Relaxed point defects in Ac2O2Te (I4/mmm)

Each is one defect in a periodic cell, named by the atoms that it adds and removes. Nearby atoms may have rearranged, and its site needn't be the most stable one. Unless it was free, the lattice is the bulk crystal's, which may come from another functional.

Ac in place of one Te atom (Ac21O20Te9, charge +3, atomic moments summing to 0.9 μB), relaxed in r2SCAN+rVV10:
50
Lattice="6.3605 2.1202 6.7665 6.3605 -6.3605 -6.7665 -2.1202 10.6008 -6.7665" pbc="T T T"
O 6.323 4.202 -10.194
O 4.247 2.038 -10.043
O 4.276 6.394 -10.007
Ac 4.228 -0.056 -8.813
Ac 4.251 4.195 -8.838
Te 6.334 -2.568 -6.772
Te 6.413 2.048 -6.8
Te 2.125 2.123 -6.777
Te 7.032 6.343 -6.785
Te 2.226 6.4 -6.802
Ac 4.231 0.023 -4.701
Ac 8.415 0.057 -4.663
Ac 4.301 4.256 -4.705
Ac 4.269 8.414 -4.694
Ac 4.259 -4.213 -4.496
Ac 8.5 -4.148 -4.509
Ac 8.454 4.142 -4.471
Ac 0.016 8.328 -4.519
O 2.09 0.03 -3.465
O 10.58 0.085 -3.507
O 4.265 2.14 -3.471
O 2.173 4.301 -3.511
O 4.252 -2.071 -3.387
O 8.433 -2.02 -3.364
O 6.309 0.015 -3.385
O 4.298 6.346 -3.398
O 2.174 8.38 -3.418
O 6.354 8.431 -3.395
O 8.433 2.059 -3.271
O 6.341 4.221 -3.313
O 0.026 6.277 -3.276
O 8.515 6.332 -3.319
Ac 10.591 -1.966 -2.265
Ac 2.153 2.218 -2.312
Ac 2.106 10.508 -2.277
Ac 6.348 10.576 -2.287
Ac 6.336 -2.053 -2.089
Ac 6.304 2.105 -2.079
Ac 2.192 6.303 -2.12
Ac 6.374 6.337 -2.08
Ac 0.005 -0.001 -0.009
Te 3.575 0.021 -0.001
Te 8.384 -0.044 0.013
Te 4.192 4.315 0.012
Te 4.266 8.929 -0.021
Ac 6.378 6.418 2.028
Ac 6.352 2.166 2.056
O 6.33 -0.033 3.226
O 6.359 4.325 3.26
O 4.281 2.16 3.413

Ac in place of one Te atom (Ac21O20Te9, charge +5), relaxed in r2SCAN+rVV10:
50
Lattice="6.3605 2.1202 6.7665 6.3605 -6.3605 -6.7665 -2.1202 10.6008 -6.7665" pbc="T T T"
O 4.232 2.093 -10.182
O 6.304 4.18 -10.233
O 4.285 6.344 -10.148
Ac 4.222 0.042 -8.878
Ac 4.203 4.206 -8.888
Ac 0.215 8.262 -8.863
Te 6.389 -2.461 -6.757
Te 6.313 2.004 -6.774
Te 6.728 6.354 -6.807
Te 2.25 6.359 -6.749
Ac 8.407 0.064 -4.727
Ac 4.317 4.293 -4.74
Ac -0.003 8.343 -4.653
Ac 4.213 0.012 -4.63
Ac 8.438 4.182 -4.609
Ac 4.254 8.479 -4.592
Ac 8.561 -4.18 -4.5
O 10.566 0.082 -3.465
O 4.284 2.151 -3.463
O 2.189 4.284 -3.452
O 4.265 -2.133 -3.415
O 8.434 -2.027 -3.393
O 6.316 -0.003 -3.409
O 8.45 2.098 -3.368
O 6.363 4.233 -3.368
O 8.513 6.335 -3.408
O 4.283 6.38 -3.394
O 2.118 8.401 -3.419
O 6.392 8.443 -3.401
O 0.02 6.308 -3.346
O 1.931 0.014 -3.056
O 4.209 10.789 -3.057
Ac 6.347 -2.106 -2.116
Ac 10.378 -1.791 -2.1
Ac 6.378 2.11 -2.133
Ac 2.381 2.359 -2.119
Ac 2.166 6.328 -2.117
Ac 6.39 6.309 -2.102
Ac 1.866 10.34 -2.114
Te 4.234 8.74 -0.034
Te 3.944 0.047 0.056
Te 8.35 0.029 0.103
Te 8.454 4.215 0.072
Te 4.281 4.321 0.097
Ac 6.354 2.16 1.912
Ac 10.627 -2.141 2.138
Ac 6.385 6.359 2.149
O 4.397 2.161 3.71
O 6.359 4.103 3.696
Ac 6.315 2.153 5.212

Ac in place of one Te atom (Ac21O20Te9, charge -1, atomic moments summing to 1.6 μB), relaxed in r2SCAN+rVV10:
50
Lattice="6.3605 2.1202 6.7665 6.3605 -6.3605 -6.7665 -2.1202 10.6008 -6.7665" pbc="T T T"
O 6.366 4.223 -10.102
O 4.226 2.052 -10.031
O 4.229 6.403 -10.025
Ac -0.008 8.493 -8.977
Ac 4.235 4.23 -8.887
Ac 4.224 -0.044 -8.848
Te 6.338 -2.304 -6.794
Te 6.376 2.082 -6.772
Te 6.486 6.348 -6.767
Te 2.113 6.384 -6.777
Ac 4.259 -0.004 -4.703
Ac 8.448 0.023 -4.656
Ac 4.259 4.251 -4.685
Ac 4.234 8.448 -4.692
Ac 8.449 -4.227 -4.603
Ac -0.008 8.454 -4.579
Ac 8.455 4.228 -4.545
O 2.155 0.013 -3.516
O 10.581 0.041 -3.456
O 4.265 2.124 -3.453
O 2.134 4.279 -3.457
O 4.262 -2.085 -3.402
O 8.431 -2.065 -3.396
O 6.342 0.014 -3.389
O 4.237 6.348 -3.395
O 2.148 8.425 -3.387
O 6.317 8.446 -3.381
O 8.445 2.082 -3.326
O 6.312 4.236 -3.332
O -0.002 6.321 -3.326
O 8.423 6.348 -3.267
Ac 10.587 -2.093 -2.205
Ac 2.123 2.133 -2.239
Ac 2.129 10.588 -2.181
Ac 6.345 -2.088 -2.092
Ac 6.319 2.11 -2.099
Ac 2.131 6.338 -2.126
Ac 6.32 6.365 -2.081
Ac 12.71 -4.24 -0.008
Te 4.096 0.013 -0.016
Te 8.469 -0.023 -0.006
Te 8.469 4.241 -0.008
Te 4.201 4.279 -0.01
Te 4.239 8.663 0.009
Ac 6.343 2.131 2.103
Ac 6.355 6.406 2.066
Ac 10.587 -2.132 2.193
O 6.35 -0.042 3.241
O 6.352 4.309 3.248
O 4.212 2.138 3.318

Ac in place of one Te atom (Ac21O20Te9, charge -3, atomic moments summing to 0.9 μB), relaxed in r2SCAN+rVV10:
50
Lattice="6.3605 2.1202 6.7665 6.3605 -6.3605 -6.7665 -2.1202 10.6008 -6.7665" pbc="T T T"
O 6.37 4.229 -10.099
O 4.225 2.051 -10.022
O 4.221 6.41 -10.024
Ac 4.228 -0.042 -8.857
Ac 4.235 4.238 -8.9
Ac -0.009 8.499 -8.944
Te 6.352 -2.235 -6.802
Te 6.367 2.109 -6.759
Te 2.062 6.382 -6.772
Te 6.369 6.37 -6.759
Ac 4.264 -0.01 -4.698
Ac 8.459 0.014 -4.659
Ac 4.251 4.247 -4.68
Ac 4.229 8.453 -4.695
Ac 8.439 -4.244 -4.632
Ac 8.466 4.246 -4.573
Ac -0.011 8.482 -4.604
O 2.168 0.011 -3.511
O 4.274 2.119 -3.45
O 4.272 -2.075 -3.413
O 8.431 -2.064 -3.411
O 6.35 0.019 -3.391
O 10.585 0.042 -3.449
O 2.128 4.285 -3.441
O 4.229 6.343 -3.393
O 2.151 8.426 -3.372
O 6.306 8.437 -3.369
O 8.451 2.077 -3.339
O 6.301 4.243 -3.332
O -0.004 6.319 -3.334
O 8.41 6.351 -3.271
Ac 10.592 -2.122 -2.18
Ac 2.11 2.114 -2.208
Ac 6.351 -2.092 -2.092
Ac 6.326 2.116 -2.104
Ac 2.121 6.348 -2.122
Ac 6.315 6.372 -2.085
Ac 2.141 10.606 -2.15
Te 4.212 -0.009 -0.022
Te 8.517 -0.023 -0.01
Te 8.464 4.242 -0.006
Te 4.214 4.253 -0.019
Te 4.226 8.596 0.014
Ac 6.345 2.122 2.115
Ac 6.353 6.404 2.074
Ac 10.587 -2.137 2.161
O 6.359 -0.05 3.237
O 6.354 4.31 3.238
O 4.21 2.132 3.314
Ac 6.345 2.112 6.746

Ac in place of one Te atom (Ac21O20Te9, charge +2, atomic moments summing to 0.4 μB), relaxed in r2SCAN+rVV10:
50
Lattice="6.3605 2.1202 6.7665 6.3605 -6.3605 -6.7665 -2.1202 10.6008 -6.7665" pbc="T T T"
O 6.338 4.202 -10.21
O 4.246 2.048 -10.087
O 4.267 6.39 -10.062
Ac 0.01 8.451 -8.997
Ac 4.251 4.209 -8.884
Ac 4.232 -0.036 -8.836
Te 6.34 -2.412 -6.771
Te 6.392 2.057 -6.795
Te 6.823 6.343 -6.783
Te 2.21 6.385 -6.801
Ac 4.23 0.019 -4.69
Ac 8.426 0.048 -4.665
Ac 4.292 4.257 -4.7
Ac 4.264 8.435 -4.684
Ac 0.028 8.346 -4.565
Ac 8.517 -4.157 -4.55
Ac 8.443 4.151 -4.519
O 10.581 0.066 -3.476
O 4.261 2.141 -3.454
O 2.168 4.288 -3.484
O 4.255 -2.079 -3.394
O 8.447 -2.029 -3.372
O 2.109 0.024 -3.434
O 6.32 0.012 -3.388
O 4.287 6.349 -3.396
O 8.497 6.337 -3.35
O 2.159 8.391 -3.413
O 6.35 8.439 -3.39
O 8.438 2.073 -3.3
O 6.345 4.22 -3.33
O 0.025 6.295 -3.307
Ac 2.164 2.21 -2.266
Ac 10.578 -1.986 -2.218
Ac 2.089 10.518 -2.234
Ac 6.342 -2.074 -2.101
Ac 6.314 2.104 -2.084
Ac 2.18 6.313 -2.119
Ac 6.376 6.342 -2.094
Te 3.785 0.018 0.001
Te 8.394 -0.02 0.02
Te 8.483 4.24 -0.009
Te 4.212 4.305 0.013
Te 4.266 8.773 -0.014
Ac 6.355 2.152 2.099
Ac 6.374 6.397 2.052
Ac 10.596 -2.09 2.212
O 6.339 -0.03 3.277
O 6.36 4.313 3.304
O 4.268 2.159 3.426
Ac 6.362 2.12 6.757

Ac in place of one Te atom (Ac21O20Te9, charge +4, atomic moments summing to 0.3 μB), loosely relaxed in r2SCAN+rVV10:
50
Lattice="6.3605 2.1202 6.7665 6.3605 -6.3605 -6.7665 -2.1202 10.6008 -6.7665" pbc="T T T"
O 6.316 4.187 -10.186
O 4.232 2.094 -10.143
O 4.28 6.351 -10.116
Ac 4.227 0.033 -8.88
Ac 4.203 4.212 -8.879
Ac 0.232 8.239 -8.87
Te 6.362 -2.345 -6.768
Te 6.306 2.023 -6.768
Te 6.595 6.363 -6.808
Te 2.22 6.346 -6.734
Ac 8.411 0.061 -4.732
Ac 4.319 4.297 -4.734
Ac -0.047 8.406 -4.674
Ac 4.21 0.005 -4.608
Ac 8.479 4.226 -4.628
Ac 4.252 8.49 -4.594
Ac 8.517 -4.225 -4.533
O 10.56 0.066 -3.461
O 4.286 2.16 -3.453
O 4.278 -2.151 -3.422
O 8.429 -2.047 -3.417
O 6.325 0 -3.408
O 8.467 2.111 -3.391
O 6.374 4.245 -3.388
O 2.187 4.286 -3.447
O 0.006 6.328 -3.374
O 8.5 6.34 -3.369
O 4.273 6.385 -3.398
O 2.1 8.422 -3.433
O 6.405 8.437 -3.422
O 4.225 10.752 -3.055
O 1.975 0.008 -3.04
Ac 6.396 2.122 -2.153
Ac 6.354 -2.108 -2.113
Ac 10.365 -1.824 -2.115
Ac 2.381 2.365 -2.112
Ac 2.143 6.347 -2.137
Ac 6.383 6.314 -2.107
Ac 1.873 10.346 -2.101
Te 4.067 0.036 0.047
Te 4.249 8.63 -0.036
Te 8.379 0.03 0.1
Te 8.451 4.222 0.077
Te 4.281 4.31 0.1
Ac 6.344 2.146 1.951
Ac 10.667 -2.18 2.109
Ac 6.379 6.358 2.16
O 4.363 2.145 3.704
O 6.359 4.124 3.695
Ac 6.335 2.143 5.232

Ac in place of one Te atom (Ac21O20Te9, charge -2, atomic moments summing to 0.5 μB), relaxed in r2SCAN+rVV10:
50
Lattice="6.3605 2.1202 6.7665 6.3605 -6.3605 -6.7665 -2.1202 10.6008 -6.7665" pbc="T T T"
Ac 4.265 4.247 -13.502
O 4.222 2.059 -10.052
O 6.353 4.223 -10.129
O 4.226 6.407 -10.043
Ac 4.231 -0.039 -8.86
Ac 4.238 4.24 -8.907
Ac -0.012 8.489 -8.94
Te 6.322 -2.232 -6.787
Te 6.364 2.103 -6.771
Te 2.12 6.357 -6.779
Te 6.465 6.364 -6.754
Ac 4.253 -0.007 -4.691
Ac 8.448 0.024 -4.67
Ac 4.253 4.254 -4.679
Ac 4.23 8.453 -4.691
Ac 8.454 -4.219 -4.636
Ac 8.452 4.224 -4.564
Ac -0.011 8.445 -4.616
O 2.153 0.01 -3.495
O 10.58 0.048 -3.46
O 4.268 -2.075 -3.392
O 8.427 -2.053 -3.403
O 6.344 0.019 -3.393
O 4.27 2.127 -3.446
O 2.132 4.282 -3.449
O 4.231 6.344 -3.394
O 2.149 8.413 -3.393
O 6.308 8.437 -3.381
O 8.443 2.077 -3.329
O 6.303 4.235 -3.334
O -0.003 6.313 -3.331
O 8.419 6.353 -3.282
Ac 10.586 -2.09 -2.198
Ac 2.118 2.13 -2.201
Ac 2.117 10.581 -2.181
Ac 6.351 -2.084 -2.095
Ac 6.317 2.102 -2.098
Ac 2.124 6.339 -2.119
Ac 6.314 6.368 -2.086
Te 4.185 -0.001 -0.018
Te 8.476 -0.003 -0.007
Te 8.47 4.244 -0.009
Te 4.22 4.27 -0.011
Te 4.212 8.575 0.006
Ac 6.345 2.118 2.115
Ac 6.351 6.4 2.074
Ac 10.583 -2.116 2.177
O 6.348 -0.045 3.262
O 4.222 2.137 3.327
O 6.351 4.301 3.264
